Relaxed structures from a DFT study of one Cr atom on free-standing monolayer 1H-WS2 with one W vacancy

They can include metastable forms and reference structures, such as a clean host or a free molecule. Learned potentials proposed many of the starting structures, and made any amorphous part.

A slab (CrS54W26, net moment 2 μB), relaxed in r2SCAN+rVV10:
81
Lattice="14.2655 8.2362 0 -14.2655 8.2362 0 0 0 17" pbc="T T F"
S -3.164 1.827 6.937
S 3.162 1.826 6.936
S -4.755 4.574 6.938
S -1.581 4.569 6.936
S 1.579 4.569 6.936
S 4.753 4.573 6.937
S 7.925 4.575 6.938
S -9.521 7.32 6.936
S -6.344 7.321 6.938
S -3.171 7.319 6.938
S -0.001 7.321 6.938
S 3.169 7.318 6.937
S 6.342 7.32 6.938
S 9.518 7.319 6.937
S -7.929 10.065 6.937
S -4.755 10.067 6.938
S -1.586 10.069 6.937
S 1.583 10.069 6.937
S 4.753 10.067 6.938
S 7.927 10.065 6.938
S -3.167 12.82 6.937
S -0.001 12.82 6.937
S 3.165 12.819 6.935
S 6.339 12.811 6.937
S -0.002 1.766 6.984
S -12.739 7.354 6.983
S 12.737 7.355 6.985
Cr 0 0.002 8.5
W -4.753 2.743 8.501
W -1.58 2.739 8.501
W 1.578 2.738 8.5
W 4.75 2.742 8.5
W -6.342 5.49 8.501
W -3.169 5.486 8.501
W -0.001 5.488 8.5
W 3.167 5.486 8.5
W 6.339 5.489 8.501
W 9.512 5.492 8.501
W -11.107 8.234 8.5
W -7.932 8.235 8.5
W -4.757 8.236 8.501
W -1.586 8.237 8.501
W 1.585 8.236 8.5
W 4.755 8.235 8.5
W 7.93 8.235 8.501
W 11.104 8.235 8.501
W -6.342 10.981 8.501
W -3.169 10.986 8.501
W -0.001 10.986 8.5
W 3.167 10.986 8.5
W 6.34 10.981 8.5
W -1.583 13.737 8.501
W 1.582 13.736 8.5
W 4.751 13.727 8.499
S -0.001 1.766 10.017
S -12.738 7.354 10.016
S 12.737 7.355 10.017
S -3.164 1.827 10.065
S 3.162 1.826 10.064
S -4.755 4.574 10.064
S -1.581 4.569 10.065
S 1.579 4.569 10.065
S 4.752 4.573 10.063
S 7.925 4.575 10.064
S -9.521 7.319 10.064
S -6.344 7.321 10.063
S -3.171 7.319 10.063
S -0.001 7.321 10.063
S 3.169 7.318 10.063
S 6.342 7.32 10.063
S 9.518 7.32 10.065
S -7.929 10.065 10.064
S -4.755 10.068 10.063
S -1.585 10.069 10.063
S 1.584 10.069 10.063
S 4.752 10.067 10.062
S 7.926 10.065 10.064
S -3.167 12.82 10.065
S 0 12.82 10.064
S 3.166 12.819 10.064
S 6.338 12.811 10.063
